Relaxed point defects in ScSbS3 (P21/m)

Each is one defect in a periodic cell, named by the atoms that it adds and removes. Nearby atoms may have rearranged, and its site needn't be the most stable one. Unless it was free, the lattice is the bulk crystal's, which may come from another functional.

One interstitial Mg atom (MgS30Sb10Sc10, charge +2), relaxed in r2SCAN+rVV10:
51
Lattice="-6.814 7.4893 0.0096 6.8988 0 -9.1215 -6.7291 -3.7446 -9.1023" pbc="T T T"
Sc 0.636 -2.826 -16.692
Sb -2.791 -0.964 -16.365
S -0.388 -0.936 -15.257
S -7.28 2.841 -15.224
S -3.897 0.934 -15.13
Mg 1.695 -0.944 -13.655
S -2.615 -0.932 -12.177
S 4.067 -0.929 -12.188
S -9.444 2.804 -12.198
S -2.63 2.833 -12.161
S -6.07 0.943 -12.125
S 0.785 0.882 -12.104
S -6.019 4.723 -12.096
Sb -3.854 -2.812 -10.946
Sb -3.86 0.926 -10.924
Sc -7.19 -0.947 -10.783
Sb 3.013 0.982 -10.823
Sc -7.214 2.778 -10.751
Sb -3.81 4.636 -10.802
Sc -0.411 -0.937 -10.661
Sc -0.389 2.821 -10.744
S 5.433 0.925 -9.28
S -8.242 0.97 -9.201
S -1.354 0.964 -9.222
S -8.18 4.66 -9.217
S -1.377 4.653 -9.189
S -5.285 -0.934 -9.071
S 1.54 -0.937 -8.976
S -12.076 2.778 -9.026
S -5.275 2.825 -9.034
S 1.579 2.799 -8.968
Sc -6.265 0.951 -7.561
Sc 0.539 0.922 -7.458
Sc -6.263 4.692 -7.465
Sc 0.57 4.701 -7.462
Sb -2.774 -0.942 -7.387
Sb -9.516 2.74 -7.309
Sb -2.727 2.871 -7.278
Sb -2.777 6.573 -7.27
S -0.621 -0.94 -6.111
S -4.065 0.853 -6.084
S -7.362 2.779 -6.097
S -0.561 2.839 -6.083
S -10.871 4.747 -6.085
S 2.789 0.927 -5.992
S -3.979 4.687 -6.027
S -2.731 2.787 -3.079
S 0.651 0.917 -3.035
S -6.173 4.651 -3.017
Sb -3.945 4.686 -1.842
Sc -7.241 6.543 -1.65

One interstitial Mg atom (MgS30Sb10Sc10), loosely relaxed in r2SCAN+rVV10:
51
Lattice="-6.814 7.4893 0.0096 6.8988 0 -9.1215 -6.7291 -3.7446 -9.1023" pbc="T T T"
Sc 0.592 -2.852 -16.733
Sb -2.902 -1.055 -16.367
S -0.465 -1.004 -15.272
S -3.956 0.945 -15.212
S -7.184 2.803 -15.212
Mg 1.63 -1.046 -13.673
S 4.058 -0.979 -12.209
S -9.382 2.847 -12.171
S -2.674 2.824 -12.184
S -2.579 -0.885 -12.148
S 0.813 0.819 -12.117
S -6.041 0.969 -12.079
S -5.993 4.713 -12.02
Sb -3.813 -2.783 -10.937
Sb -3.827 0.946 -10.863
Sc -0.337 2.794 -10.893
Sc -7.183 -0.939 -10.774
Sb 3.044 0.943 -10.806
Sc -7.174 2.787 -10.681
Sb -3.732 4.634 -10.736
Sc -0.391 -0.922 -10.599
S -1.189 4.691 -9.57
S 5.458 0.878 -9.37
S -1.339 1.016 -9.262
S -8.222 0.958 -9.209
S -8.174 4.675 -9.182
S -5.302 -0.943 -9.056
S -12.062 2.798 -9.102
S 1.573 2.799 -9.069
S 1.551 -0.942 -8.914
S -5.271 2.826 -8.945
Sc 0.481 4.698 -7.561
Sc -6.281 0.914 -7.496
Sc 0.532 0.974 -7.443
Sb -9.577 2.719 -7.36
Sc -6.3 4.702 -7.403
Sb -2.858 -0.856 -7.332
Sb -2.665 3.283 -7.159
Sb -2.707 6.183 -7.177
S -0.67 -0.898 -6.1
S -7.437 2.763 -6.091
S -0.474 2.901 -6.055
S -10.888 4.69 -6.139
S -4.219 0.698 -5.965
S 2.603 1.091 -5.968
S -4.173 4.732 -5.728
S 0.738 1.002 -3.07
S -2.707 2.752 -3.067
S -6.06 4.647 -3.131
Sb -3.912 4.69 -1.859
Sc -7.179 6.561 -1.813

One interstitial Mg atom (MgS30Sb10Sc10, charge +2), relaxed in HSE06:
51
Lattice="-6.814 7.4893 0.0096 6.8988 0 -9.1215 -6.7291 -3.7446 -9.1023" pbc="T T T"
Sc 0.639 -2.821 -16.697
Sb -2.772 -0.967 -16.385
S -0.391 -0.937 -15.262
S -3.864 0.926 -15.173
S -7.303 2.843 -15.245
Mg 1.705 -0.943 -13.659
S 4.045 -0.934 -12.177
S -9.472 2.796 -12.161
S -2.646 -0.929 -12.132
S -6.047 0.942 -12.102
S 0.808 0.872 -12.098
S -2.653 2.835 -12.115
S -6 4.735 -12.093
Sb -3.859 -2.815 -10.924
Sb -3.869 0.926 -10.893
Sc -7.19 -0.952 -10.78
Sb 3.01 0.966 -10.815
Sb -3.827 4.641 -10.795
Sc -0.408 -0.936 -10.652
Sc -7.208 2.785 -10.747
Sc -0.38 2.812 -10.733
S 5.45 0.924 -9.289
S -8.228 0.98 -9.202
S -1.341 0.968 -9.221
S -1.366 4.646 -9.196
S -8.168 4.657 -9.218
S -5.304 -0.934 -9.074
S 1.521 -0.934 -8.969
S -12.093 2.774 -9.024
S -5.289 2.827 -9.033
S 1.572 2.798 -8.961
Sc -6.262 0.947 -7.564
Sc 0.533 0.928 -7.462
Sc -6.271 4.693 -7.475
Sc 0.564 4.697 -7.471
Sb -2.786 -0.938 -7.396
Sb -9.508 2.74 -7.336
Sb -2.719 2.875 -7.297
Sb -2.766 6.577 -7.299
S -0.65 -0.942 -6.137
S -4.049 0.854 -6.099
S -7.382 2.777 -6.114
S -0.585 2.842 -6.091
S -3.949 4.697 -6.073
S -10.855 4.758 -6.101
S 2.822 0.929 -6.029
S 0.68 0.914 -3.016
S -2.761 2.783 -3.041
S -6.155 4.65 -2.994
Sb -3.955 4.684 -1.822
Sc -7.242 6.544 -1.641

One interstitial Mg atom (MgS30Sb10Sc10), relaxed in HSE06:
51
Lattice="-6.814 7.4893 0.0096 6.8988 0 -9.1215 -6.7291 -3.7446 -9.1023" pbc="T T T"
Sc 0.587 -2.851 -16.737
Sb -2.894 -1.049 -16.377
S -0.471 -1.013 -15.273
S -3.926 0.954 -15.254
S -7.21 2.785 -15.237
Mg 1.635 -1.044 -13.684
S 4.043 -0.986 -12.19
S -2.604 -0.882 -12.105
S 0.834 0.814 -12.11
S -6.018 0.965 -12.057
S -9.413 2.843 -12.134
S -2.692 2.822 -12.138
S -5.964 4.729 -12.013
Sb -3.816 -2.779 -10.914
Sc -0.325 2.789 -10.885
Sc -7.182 -0.948 -10.769
Sb -3.836 0.944 -10.834
Sb 3.041 0.927 -10.796
Sc -7.167 2.796 -10.677
Sb -3.735 4.638 -10.726
Sc -0.382 -0.917 -10.587
S -1.177 4.693 -9.578
S 5.469 0.867 -9.38
S -1.326 1.024 -9.265
S -8.205 0.962 -9.22
S -8.155 4.675 -9.191
S -5.321 -0.948 -9.057
S -12.073 2.798 -9.108
S 1.571 2.799 -9.072
S 1.537 -0.94 -8.906
S -5.286 2.825 -8.941
Sc 0.495 4.699 -7.58
Sc -6.287 0.904 -7.501
Sc 0.521 0.982 -7.452
Sb -9.562 2.727 -7.381
Sc -6.309 4.705 -7.409
Sb -2.864 -0.873 -7.341
Sb -2.674 3.301 -7.167
Sb -2.711 6.166 -7.191
S -10.874 4.687 -6.162
S -0.694 -0.897 -6.117
S -7.451 2.76 -6.103
S -0.499 2.924 -6.076
S -4.208 0.678 -5.983
S 2.595 1.128 -5.988
S -4.159 4.739 -5.727
S 0.768 1 -3.067
S -6.029 4.645 -3.128
S -2.733 2.746 -3.033
Sb -3.918 4.686 -1.842
Sc -7.168 6.562 -1.817
